Relaxed structures from a DFT study of an O vacancy near the interface of amorphous HfO2 on amorphous SiO2 (model 2)

They can include metastable forms and reference structures, such as a clean host or a free molecule. Learned potentials proposed many of the starting structures, and made any amorphous part.

A reaction's end (Hf40O149Si35), relaxed in HSE06:
224
Lattice="11 0 0 0 11 0 0 0 24.807" pbc="T T T"
O 3.129 1.665 -0.002
Hf 7.733 1.767 0.306
O 4.961 9.37 0.418
O 2.438 9.888 0.434
O 7.248 8.038 0.459
Hf 1.413 0.72 0.658
O 0.745 7.683 0.69
O 8.742 3.326 1.017
Hf 6.641 4.505 1.075
O 5.326 6.157 1.142
Hf 8.619 9.265 1.272
O 4.537 3.839 1.413
Hf 10.55 4.195 1.456
Hf 4.53 1.861 1.603
O 0.305 2.199 1.621
Hf 3.366 5.541 1.612
O 8.222 0.215 1.71
Hf 5.407 8.024 1.814
O 3.384 7.746 1.944
O 6.528 2.299 1.961
O 1.564 4.485 2.132
Hf 1.566 8.691 2.143
O 0.67 10.648 2.218
O 9.877 8.512 2.496
O 2.761 1.236 2.573
O 7.387 5.24 2.671
O 6.828 9.207 2.823
O 5.129 0.33 2.888
O 10.26 5.472 2.979
Hf 7.077 0.338 3.365
Hf 0.678 1.373 3.519
O 1.154 7.234 3.548
O 3.26 5.649 3.655
O 5.423 7.183 3.9
Hf 1.262 5.154 3.999
Hf 10.124 7.295 4.018
O 2.309 9.631 4.149
Hf 3.633 0.188 4.295
O 0.016 3.173 4.34
Hf 7.188 5.5 4.559
O 7.544 1.755 4.687
O 10.216 0.74 4.765
O 8.25 7.27 4.792
O 7.917 10.112 4.89
O 1.996 1.312 5.028
O 5.503 4.415 5.006
Hf 6.486 8.577 4.987
O 4.464 1.883 5.071
O 5.009 9.991 5.219
O 10.746 8.873 5.251
O 8.098 4.031 5.429
Hf 4.254 5.996 5.403
O 10.985 5.963 5.468
Hf 9.452 2.562 5.643
O 2.424 4.518 5.627
Hf 6.185 2.663 5.966
Hf 1.68 8.965 5.951
O 6.269 6.656 6.126
Hf 9.489 10.337 6.121
Hf 2.913 2.721 6.209
O 3.061 7.487 6.193
O 2.86 10.411 6.843
O 6.393 8.919 7.011
O 6.051 0.906 7.056
O 8.921 1.054 7.077
O 10.06 3.748 7.191
O 4.535 3.128 7.263
Hf 0.083 5.524 7.364
O 0.359 10.13 7.438
O 8.995 8.881 7.54
Hf 4.913 10.231 7.505
O 4.382 5.678 7.624
Hf 7.498 7.334 7.746
O 0.999 7.509 7.718
O 1.848 2.157 7.774
O 7.142 3.252 7.774
O 9.344 6.328 7.978
O 1.855 5.009 8.232
Hf 2.985 6.848 8.321
Hf 1.756 0.202 8.632
Hf 7.298 1.242 8.736
O 3.958 8.63 8.748
Hf 5.332 4.123 8.822
O 6.984 5.527 8.801
Hf 10.573 8.617 8.763
Hf 8.721 4.293 8.897
O 3.628 0.516 9.129
O 6.12 10.551 9.095
Hf 1.505 3.401 9.48
O 10.724 4.59 9.463
O 7.187 8.051 9.51
O 8.865 2.409 9.628
O 5.871 2.336 9.736
O 0.596 1.527 9.796
O 1.65 9.499 9.949
O 3.489 3.396 10.044
O 10.234 10.018 10.197
O 8.043 0.152 10.395
O 2.926 6.769 10.376
O 10.731 7.415 10.398
O 5.154 5.318 10.474
O 8.65 5.373 10.74
Hf 9.861 0.982 10.832
Hf 3.503 8.735 10.79
Hf 6.581 9.595 10.794
Hf 4.407 1.373 10.875
Hf 6.81 6.458 10.912
O 1.491 4.509 11.229
O 5.32 7.961 11.218
O 4.645 10.341 11.232
Hf 10.623 5.421 11.354
Hf 3.462 5.031 11.614
Hf 0.243 8.963 11.734
O 7.89 8.074 11.826
O 10.016 3.409 11.948
O 2.771 1.465 12.048
O 0.345 0.33 12.23
O 5.966 1.289 12.167
O 2.138 9.051 12.604
O 8.674 1.369 12.694
O 4.748 3.93 12.748
O 0.331 6.961 12.733
O 6.507 5.89 12.789
O 7.264 10.163 12.879
O 7.482 3.543 13.015
Si 7.145 0.796 13.062
Si 1.626 0.948 13.069
Si 8.963 2.977 13.074
O 9.809 9.305 13.054
O 2.792 6.041 13.236
Si 8.288 8.86 13.155
Si 6.149 4.447 13.367
O 0.523 4.791 13.803
Si 1.323 6.229 13.831
O 1.148 2.176 14.046
Si 2.216 9.886 14.071
O 9.697 3.083 14.511
O 7.894 8.164 14.529
O 6.946 1.12 14.615
Si 0.29 3.411 14.629
O 3.644 9.418 14.677
O 6.122 4.417 14.985
O 1.055 9.417 15.146
O 1.268 6.88 15.321
O 8.316 5.824 15.689
O 5.925 10.001 15.792
Si 6.123 0.584 15.88
Si 8.451 7.442 15.859
O 4.638 1.234 16.021
O 9.966 7.92 16.044
Si 4.551 9.165 15.978
O 0.68 3.792 16.138
Si 0.56 8.152 16.059
Si 7.115 4.829 16.176
O 5.004 7.638 16.201
O 7.706 3.522 16.912
O 2.673 2.507 17.103
O 7.497 7.851 17.107
O 6.963 1.004 17.188
O 6.221 5.588 17.282
O 3.757 9.621 17.301
Si 4.12 1.913 17.411
Si 6.034 7.169 17.371
Si 1.355 3.326 17.511
O 0.911 8.35 17.634
Si 6.871 2.493 17.826
O 5.299 2.926 17.868
O 0.214 2.498 18.326
O 1.855 4.509 18.51
O 3.96 0.853 18.617
O 5.435 7.513 18.799
Si 3.576 10.302 18.751
Si 0.815 9.103 19.082
O 2.058 10.111 19.199
O 10.524 10.071 19.24
O 7.49 2.398 19.284
O 9.641 4.283 19.573
Si 10.616 2.984 19.754
O 4.512 9.665 19.889
Si 2.044 4.409 20.127
Si 5.165 8.235 20.199
O 8.152 10.922 20.153
Si 8.161 1.503 20.429
O 0.811 8.098 20.354
O 9.748 1.859 20.493
O 3.505 3.866 20.537
O 7.853 6.184 20.462
O 9.024 8.463 20.456
Si 9.456 10 20.452
O 0.9 3.381 20.666
Si 9.072 5.17 20.805
O 1.837 5.832 20.801
O 6.53 8.469 20.996
O 4.246 7.29 21.118
Si 7.885 7.638 21.196
O 10.28 6.09 21.286
Si 0.698 6.827 21.35
O 5.948 4.122 21.615
O 7.349 1.898 21.762
Si 4.371 3.951 21.896
O 10.039 10.359 21.911
O 8.547 4.202 21.992
Si 7.192 3.404 22.357
O 4.212 2.477 22.61
O 3.926 5.281 22.728
Si 4.294 6.885 22.687
O 8.199 7.521 22.782
O 0.914 7.112 22.916
O 3.889 10.743 23.189
O 5.769 6.99 23.3
O 3.469 8.085 23.439
Si 9.983 10.813 23.456
Si 4.24 1.256 23.652
O 0.397 0.479 23.848
O 8.833 0.901 23.767
O 6.89 3.25 23.94
Si 7.226 7.014 23.971
Si 3.692 9.475 24.253
Si 0.966 6.494 24.429
O 9.64 9.592 24.471
O 7.638 5.617 24.58
O 5.531 1.2 24.665
O 10.884 5.3 24.699
O 2.419 5.864 24.747
